Relaxed point defects in BP (F-43m)

Each is one defect in a periodic cell, named by the atoms that it adds and removes. Nearby atoms may have rearranged, and its site needn't be the most stable one. Unless it was free, the lattice is the bulk crystal's, which may come from another functional.

Sn in place of one P atom (B27P26Sn, charge -1), loosely relaxed in r2SCAN:
54
Lattice="-6.8055 0 6.8055 0 6.8055 6.8055 -6.8055 6.8055 0" pbc="T T T"
B -4.538 4.546 0.007
B -4.535 2.267 2.27
B -6.803 4.545 2.269
B -9.063 6.809 2.27
B -0.104 2.379 2.375
B -4.427 6.698 2.376
P -3.4 3.405 3.395
P -5.644 5.66 3.406
P -7.948 7.967 3.409
B -9.071 4.538 4.542
B -4.549 4.542 4.538
B -11.344 6.81 4.548
B -6.8 6.808 4.532
B -9.071 9.059 4.537
B -6.799 2.267 4.551
P -5.644 3.414 5.656
P -7.936 5.675 5.67
P -3.399 5.673 5.666
P -5.67 7.941 5.665
P -10.197 7.963 5.655
P -7.936 10.209 5.662
B -4.437 2.369 6.705
B -0.093 6.708 6.706
B -9.061 2.266 6.812
B -6.799 4.53 6.81
B -9.08 6.812 6.813
B -4.535 6.807 6.808
B -6.803 9.077 6.809
B -9.07 11.343 6.823
P -5.668 5.669 7.934
Sn -12.473 7.941 7.943
P -7.938 7.942 7.936
P -3.397 7.94 7.934
P -10.195 10.223 7.909
P -5.669 10.212 7.937
P -7.949 12.466 7.909
P -7.945 3.414 7.958
P -10.198 5.664 7.958
B -9.071 4.539 9.059
B -6.801 6.807 9.076
B -9.079 9.074 9.073
B -11.342 11.337 9.075
P -7.937 5.672 10.202
P -10.193 7.917 10.214
P -5.67 7.942 10.207
P -12.499 10.221 10.214
P -7.935 10.207 10.204
P -10.207 12.48 10.204
B -9.073 6.823 11.343
B -11.343 9.073 11.339
B -13.59 11.343 11.344
P -7.946 7.918 12.462
P -10.207 10.207 12.476
P -12.495 12.471 12.464

Pd in place of one B atom (B26P27Pd, charge -3), loosely relaxed in r2SCAN:
54
Lattice="-6.8055 0 6.8055 0 6.8055 6.8055 -6.8055 6.8055 0" pbc="T T T"
B -6.806 4.511 2.311
B -9.094 6.802 2.316
P -3.407 3.4 3.393
P -5.672 5.672 3.384
P -7.937 7.942 3.385
B -6.826 2.312 4.514
B -9.072 4.537 4.548
B -4.545 4.54 4.544
B -6.804 6.806 4.538
B -9.076 9.064 4.546
P -5.681 3.397 5.655
P -7.943 5.668 5.67
P -3.38 5.662 5.653
P -10.224 7.928 5.659
P -5.667 7.94 5.66
P -7.948 10.217 5.654
Pd -0.205 6.653 6.673
B -6.801 4.541 6.809
B -9.076 6.807 6.808
B -4.52 6.803 6.804
B -11.378 9.047 6.817
B -6.806 9.083 6.805
B -9.108 11.301 6.811
P -7.938 3.392 7.929
P -10.225 5.672 7.926
P -5.663 5.671 7.935
P -7.943 7.943 7.935
P -3.368 7.939 7.929
P -10.241 10.173 7.908
P -5.672 10.232 7.929
P -12.502 7.932 7.959
P -8.115 12.287 8.155
B -9.069 4.545 9.07
B -11.363 6.823 9.065
B -6.807 6.803 9.08
B -13.594 9.068 9.07
B -9.077 9.075 9.082
B -4.549 9.058 9.061
B -11.338 11.34 9.081
P -7.947 5.662 10.212
P -10.213 7.922 10.185
P -5.671 7.939 10.213
P -12.489 10.209 10.189
P -7.917 10.21 10.206
P -10.205 12.501 10.212
B -9.087 6.832 11.319
B -11.34 9.074 11.338
B -13.581 11.32 11.321
B -11.317 13.576 11.325
P -8.086 8.126 12.318
P -12.334 12.332 12.344
P -10.209 10.209 12.486
B -9.085 9.103 13.59
B -11.326 11.326 13.586

Co in place of one B atom (B63CoP64), loosely relaxed in r2SCAN:
128
Lattice="-9.074 0 9.074 0 9.074 9.074 -9.074 9.074 0" pbc="T T T"
B -4.541 4.538 0.002
B -6.716 6.719 0.017
B -2.259 0.01 2.249
B -0.007 2.256 2.247
B -4.542 2.265 2.276
B -6.802 4.522 2.281
B -2.266 4.541 2.277
B -4.522 6.801 2.282
P -3.402 3.404 3.405
P -5.667 5.669 3.408
P -7.937 7.939 3.397
P -10.206 10.208 3.395
B -4.53 0.003 4.533
B -4.534 4.534 4.544
B -11.335 6.809 4.525
B -6.806 6.805 4.535
B -9.072 9.071 4.53
B -11.338 11.338 4.533
B -6.81 11.334 4.523
B -9.075 13.602 4.533
B -6.812 2.258 4.555
B -2.258 6.812 4.557
P -5.672 3.401 5.678
P -7.942 5.675 5.668
P -3.399 5.674 5.679
P -10.205 7.943 5.666
P -5.674 7.943 5.667
P -12.472 10.209 5.67
P -7.941 10.206 5.666
P -10.207 12.473 5.67
B -9.095 2.311 6.784
B -6.809 4.537 6.807
B -13.601 6.799 6.803
B -9.075 6.805 6.803
B -4.538 6.809 6.807
B -15.863 9.066 6.818
B -11.339 9.071 6.804
B -6.806 9.073 6.803
B -2.311 9.097 6.784
B -13.606 11.337 6.807
B -9.071 11.339 6.803
B -4.549 11.347 6.799
B -11.337 13.607 6.808
B -6.801 13.602 6.803
B -9.062 15.864 6.82
P -7.95 3.408 7.936
P -10.21 5.676 7.937
P -5.673 5.674 7.937
P -12.471 7.938 7.938
P -7.941 7.942 7.937
P -3.407 7.952 7.936
P -14.735 10.204 7.943
P -10.205 10.207 7.937
P -5.675 10.211 7.937
P -12.474 12.476 7.938
P -7.937 12.473 7.938
P -10.201 14.738 7.943
B -6.81 2.261 9.058
B -11.43 2.358 9.072
B -9.078 4.54 9.074
B -4.537 4.535 9.067
B -11.339 6.805 9.076
B -6.807 6.805 9.072
B -2.264 6.809 9.059
B -13.602 9.066 9.077
B -9.073 9.072 9.075
B -4.541 9.077 9.074
B -11.339 11.339 9.073
B -6.806 11.338 9.076
B -9.067 13.603 9.077
P -10.219 3.413 10.204
P -12.472 5.673 10.211
P -7.942 5.675 10.206
P -14.723 7.927 10.215
P -10.206 7.941 10.211
P -5.675 7.944 10.206
P -17 10.187 10.21
P -12.472 10.206 10.208
P -7.94 10.208 10.21
P -3.413 10.221 10.203
P -14.749 12.475 10.204
P -10.205 12.473 10.207
P -5.672 12.474 10.211
P -12.476 14.748 10.204
P -7.925 14.726 10.214
P -10.194 16.995 10.22
B -6.808 4.534 11.336
B -9.072 6.806 11.347
B -4.536 6.807 11.335
B -15.872 9.066 11.336
B -11.338 9.073 11.348
B -6.808 9.071 11.347
B -13.615 11.337 11.335
B -9.074 11.337 11.348
B -11.339 13.612 11.335
B -9.065 15.873 11.335
P -10.207 5.679 12.484
P -12.468 7.943 12.487
P -7.942 7.942 12.484
P -14.749 10.201 12.464
P -10.208 10.209 12.484
P -5.678 10.209 12.483
P -17.016 12.472 12.463
P -12.48 12.48 12.466
P -7.942 12.47 12.486
P -14.744 14.745 12.468
P -10.203 14.748 12.467
P -12.474 17.015 12.466
B -13.624 9.078 13.598
B -9.074 9.073 13.626
B -11.349 11.347 13.604
B -13.612 13.611 13.603
B -9.077 13.622 13.598
B -15.876 15.875 13.608
P -12.504 10.215 14.72
P -14.75 12.474 14.731
P -10.217 12.503 14.723
P -17.006 14.737 14.738
P -12.474 14.752 14.731
P -14.736 17.005 14.739
P -10.202 7.956 14.775
P -7.954 10.204 14.773
B -11.35 13.622 15.873
P -10.39 10.388 16.947
P -12.517 12.519 17.008
P -14.707 14.71 17.011
P -16.86 16.865 17.042
Co -9.1 9.09 17.927

Co in place of one B atom (B63CoP64, charge +2), relaxed in r2SCAN:
128
Lattice="-9.074 0 9.074 0 9.074 9.074 -9.074 9.074 0" pbc="T T T"
B -2.28 2.283 0.019
B -4.534 4.534 0.009
B -6.784 6.79 0.014
B -2.296 0.027 2.296
B -4.54 2.273 2.27
B -0.02 2.287 2.283
B -6.804 4.539 2.269
B -2.272 4.541 2.271
B -9.059 6.788 2.292
B -4.535 6.805 2.27
B -6.791 9.064 2.284
P -3.404 3.405 3.403
P -5.671 5.674 3.402
P -7.94 7.944 3.413
P -10.207 10.21 3.416
B -4.538 0.018 4.537
B -6.804 2.272 4.533
B -2.271 2.273 4.54
B -9.064 4.532 4.54
B -4.537 4.538 4.539
B -0.012 4.535 4.535
B -11.34 6.806 4.543
B -6.803 6.804 4.539
B -2.271 6.806 4.534
B -9.074 9.074 4.542
B -4.536 9.071 4.537
B -6.807 11.338 4.538
P -5.673 3.403 5.671
P -7.94 5.674 5.672
P -3.401 5.675 5.671
P -10.207 7.943 5.676
P -5.673 7.942 5.671
P -12.473 10.211 5.673
P -7.941 10.208 5.675
P -10.209 12.477 5.673
B -6.78 0.027 6.779
B -9.056 2.282 6.795
B -4.534 2.272 6.803
B -11.34 4.539 6.807
B -6.804 4.541 6.803
B -2.269 4.538 6.804
B -13.604 6.806 6.806
B -9.073 6.805 6.806
B -4.539 6.806 6.802
B -0.016 6.791 6.783
B -11.342 9.074 6.807
B -6.805 9.073 6.806
B -2.28 9.066 6.793
B -9.074 11.343 6.806
B -4.538 11.339 6.806
B -6.807 13.607 6.806
P -7.942 3.415 7.939
P -10.208 5.675 7.94
P -5.674 5.676 7.937
P -12.473 7.943 7.941
P -7.94 7.941 7.939
P -3.413 7.945 7.938
P -14.732 10.21 7.94
P -10.207 10.209 7.939
P -5.675 10.209 7.94
P -12.473 12.476 7.937
P -7.942 12.475 7.941
P -10.205 14.738 7.941
B -6.792 2.285 9.052
B -9.074 4.542 9.075
B -4.539 4.534 9.06
B -11.342 6.805 9.075
B -6.806 6.806 9.073
B -2.291 6.79 9.055
B -13.607 9.073 9.075
B -9.074 9.074 9.074
B -4.541 9.075 9.074
B -11.341 11.342 9.073
B -6.806 11.343 9.074
B -9.073 13.611 9.074
Co -9.07 18.094 9.088
P -10.209 3.414 10.207
P -12.476 5.674 10.207
P -7.941 5.676 10.206
P -14.736 7.943 10.207
P -10.208 7.941 10.206
P -5.676 7.943 10.205
P -12.473 10.208 10.206
P -7.94 10.209 10.205
P -3.416 10.212 10.206
P -14.736 12.486 10.219
P -10.206 12.474 10.205
P -5.673 12.478 10.208
P -12.493 14.73 10.219
P -7.942 14.74 10.205
P -16.946 10.285 10.277
P -10.317 16.926 10.316
B -6.807 4.54 11.341
B -9.075 6.806 11.342
B -4.543 6.807 11.341
B -11.342 9.073 11.342
B -6.806 9.075 11.341
B -13.609 11.338 11.341
B -9.073 11.342 11.341
B -11.34 13.606 11.341
P -10.21 5.675 12.473
P -12.476 7.941 12.474
P -7.942 7.943 12.471
P -14.735 10.212 12.486
P -10.207 10.208 12.471
P -5.674 10.213 12.472
P -17.003 12.487 12.486
P -12.479 12.475 12.478
P -7.938 12.477 12.472
P -14.745 14.744 12.476
P -10.218 14.729 12.493
P -12.494 16.999 12.493
B -6.807 6.806 13.604
B -9.074 9.075 13.607
B -11.341 11.339 13.61
B -13.611 13.611 13.611
P -10.209 7.944 14.734
P -12.485 10.212 14.736
P -7.941 10.211 14.731
P -14.744 12.474 14.742
P -10.217 12.483 14.737
P -17.004 14.731 14.729
P -12.475 14.744 14.744
P -14.73 17 14.729
P -16.911 16.93 16.908
P -10.268 10.274 16.954
P -12.484 12.484 17.002
P -14.73 14.731 17.001

Co in place of one B atom (B63CoP64, charge -1, atomic moments summing to 0.8 μB), relaxed in r2SCAN:
128
Lattice="-9.074 0 9.074 0 9.074 9.074 -9.074 9.074 0" pbc="T T T"
B -2.241 0 2.24
P -3.398 3.396 3.394
P -5.671 5.668 3.398
P -7.931 7.938 3.397
P -10.195 10.208 3.391
B -4.536 4.527 4.531
B -6.806 6.799 4.536
B -9.069 9.068 4.529
B -11.337 11.332 4.529
P -5.675 3.397 5.669
P -7.941 5.665 5.665
P -3.403 5.668 5.665
P -10.205 7.939 5.664
P -5.668 7.94 5.662
P -12.477 10.207 5.666
P -7.938 10.208 5.664
P -10.207 12.475 5.663
B -6.813 4.524 6.807
B -9.073 6.799 6.8
B -4.538 6.801 6.802
B -11.342 9.069 6.8
B -6.804 9.07 6.799
B -13.615 11.332 6.806
B -9.072 11.338 6.799
B -11.343 13.6 6.8
B -9.073 15.864 6.797
P -7.947 3.384 7.939
P -10.208 5.668 7.935
P -5.672 5.666 7.933
P -12.478 7.94 7.937
P -7.938 7.937 7.933
P -3.398 7.941 7.925
P -14.753 10.206 7.946
P -10.208 10.208 7.935
P -5.669 10.208 7.932
P -12.479 12.474 7.935
P -7.939 12.476 7.934
P -10.21 14.737 7.93
Co -9.092 0.175 9.045
B -9.073 4.527 9.068
B -11.342 6.799 9.069
B -6.805 6.8 9.068
B -13.612 9.068 9.073
B -9.074 9.068 9.069
B -4.533 9.068 9.063
B -11.343 11.338 9.07
B -6.803 11.338 9.068
B -15.853 11.357 9.091
B -13.603 13.614 9.071
B -9.073 13.604 9.068
B -11.34 15.867 9.068
B -6.801 15.864 9.066
P -10.201 3.384 10.195
P -12.477 5.665 10.202
P -7.94 5.667 10.202
P -14.748 7.94 10.209
P -10.209 7.937 10.204
P -5.668 7.94 10.199
P -12.478 10.207 10.204
P -7.94 10.207 10.203
P -3.392 10.207 10.188
P -14.73 12.492 10.206
P -10.208 12.476 10.202
P -5.668 12.476 10.2
P -12.476 14.745 10.197
P -7.936 14.738 10.205
P -10.181 16.962 10.192
P -16.89 10.247 10.336
B -11.335 4.524 11.329
B -13.608 6.8 11.334
B -9.074 6.799 11.337
B -4.532 6.805 11.334
B -11.343 9.069 11.338
B -6.804 9.069 11.337
B -13.607 11.342 11.342
B -9.074 11.338 11.338
B -4.531 11.332 11.33
B -15.874 13.614 11.342
B -11.339 13.614 11.335
B -6.804 13.6 11.337
B -9.072 15.865 11.341
B -15.821 9.077 11.396
B -18.124 11.361 11.368
P -10.209 5.665 12.471
P -12.481 7.94 12.474
P -7.942 7.94 12.472
P -14.721 10.205 12.495
P -10.209 10.207 12.471
P -5.671 10.209 12.47
P -17.011 12.494 12.488
P -12.473 12.481 12.468
P -7.941 12.476 12.474
P -10.2 14.747 12.469
P -14.743 14.753 12.473
P -12.467 17.017 12.461
B -11.34 6.801 13.603
B -6.808 6.805 13.61
B -13.614 9.082 13.602
B -9.078 9.068 13.608
B -4.536 9.073 13.604
B -15.874 11.343 13.609
B -11.346 11.342 13.601
B -6.811 11.332 13.609
B -18.144 13.614 13.613
B -13.61 13.612 13.606
B -9.08 13.618 13.593
B -11.338 15.879 13.6
P -10.215 7.941 14.742
P -12.506 10.204 14.709
P -7.953 10.208 14.748
P -14.748 12.481 14.743
P -10.208 12.499 14.717
P -17.02 14.744 14.738
P -12.478 14.753 14.738
P -14.753 17.017 14.747
B -11.404 9.079 15.81
B -9.097 11.369 15.837
B -6.828 9.074 15.897
B -13.613 11.342 15.869
B -15.881 13.614 15.875
B -11.346 13.614 15.869
B -13.615 15.879 15.876
P -10.363 10.291 16.851
P -12.497 12.499 17.007
P -14.745 14.745 17.014
P -17.026 16.954 17.026
B -11.376 11.369 18.118
B -13.621 13.617 18.136

Co in place of one B atom (B63CoP64, charge +1, atomic moments summing to 0.8 μB), relaxed in r2SCAN:
128
Lattice="-9.074 0 9.074 0 9.074 9.074 -9.074 9.074 0" pbc="T T T"
B -4.54 4.539 0.003
B -6.791 6.8 0.01
B -2.281 0.021 2.28
B -6.804 4.535 2.267
B -2.264 4.528 2.263
B -9.063 6.797 2.286
B -4.53 6.799 2.27
B -6.753 9.064 2.319
B -9.079 11.346 2.285
P -3.4 3.399 3.398
P -5.67 5.671 3.401
P -7.933 7.94 3.417
P -10.203 10.207 3.412
B -4.536 0.015 4.535
B -9.07 4.539 4.533
B -4.535 4.531 4.534
B -0.007 4.536 4.536
B -11.34 6.806 4.538
B -6.802 6.799 4.543
B -2.27 6.799 4.53
B -9.071 9.07 4.544
B -4.538 9.07 4.535
B -11.341 11.342 4.539
B -6.803 11.339 4.539
P -5.672 3.4 5.67
P -7.939 5.67 5.673
P -3.403 5.671 5.668
P -10.207 7.939 5.674
P -5.671 7.94 5.671
P -12.472 10.21 5.673
P -7.938 10.209 5.673
P -10.207 12.477 5.672
B -2.321 9.071 6.748
B -6.792 0.022 6.789
B -6.807 4.528 6.806
B -2.268 4.536 6.804
B -13.609 6.808 6.807
B -9.072 6.802 6.807
B -4.541 6.799 6.802
B -0.014 6.802 6.791
B -11.34 9.073 6.807
B -6.806 9.07 6.805
B -13.606 11.343 6.804
B -9.073 11.341 6.806
B -4.544 11.341 6.799
B -6.809 13.614 6.807
P -7.947 3.394 7.939
P -10.208 5.67 7.937
P -5.675 5.669 7.938
P -12.472 7.941 7.94
P -7.94 7.94 7.939
P -3.414 7.944 7.929
P -14.733 10.208 7.94
P -10.207 10.209 7.94
P -5.675 10.21 7.935
P -12.474 12.477 7.939
P -7.941 12.477 7.938
P -10.206 14.743 7.938
Co -9.081 0.061 9.069
B -9.074 4.53 9.071
B -4.536 4.537 9.064
B -11.34 6.802 9.073
B -6.807 6.801 9.072
B -2.278 6.802 9.057
B -13.603 9.071 9.075
B -9.073 9.072 9.073
B -4.543 9.071 9.069
B -15.861 11.346 9.064
B -11.34 11.342 9.074
B -6.806 11.341 9.072
B -2.293 11.356 9.068
B -9.073 13.611 9.073
P -10.204 3.393 10.198
P -12.472 5.67 10.205
P -7.942 5.669 10.204
P -14.73 7.94 10.213
P -10.208 7.94 10.204
P -5.676 7.94 10.203
P -12.472 10.21 10.207
P -7.942 10.21 10.204
P -3.411 10.209 10.198
P -14.734 12.484 10.216
P -10.208 12.478 10.206
P -5.674 12.477 10.204
P -12.485 14.74 10.211
P -7.94 14.742 10.206
P -16.895 10.243 10.325
P -10.266 16.948 10.28
B -6.806 4.536 11.341
B -9.075 6.801 11.338
B -4.541 6.806 11.339
B -11.341 9.07 11.34
B -6.807 9.073 11.338
B -13.607 11.339 11.344
B -9.073 11.342 11.339
B -4.538 11.341 11.339
B -11.339 13.614 11.339
P -10.208 5.669 12.47
P -12.476 7.94 12.473
P -7.942 7.94 12.468
P -14.72 10.209 12.5
P -10.21 10.211 12.468
P -5.674 10.211 12.469
P -17.006 12.484 12.487
P -12.477 12.482 12.473
P -7.941 12.478 12.472
P -14.746 14.746 12.475
P -10.209 14.739 12.485
P -12.487 17.005 12.484
B -6.809 6.807 13.606
B -9.077 9.072 13.601
B -11.346 11.342 13.601
B -6.806 11.342 13.605
B -13.612 13.613 13.61
P -10.215 7.944 14.729
P -12.504 10.211 14.714
P -7.946 10.211 14.731
P -14.748 12.481 14.744
P -10.217 12.491 14.724
P -17.011 14.74 14.734
P -12.478 14.748 14.743
P -14.735 17.005 14.731
B -9.077 11.359 15.847
B -11.344 13.613 15.875
P -10.329 10.264 16.883
P -12.493 12.489 17.001
P -14.737 14.74 17.008
P -16.944 16.953 16.951
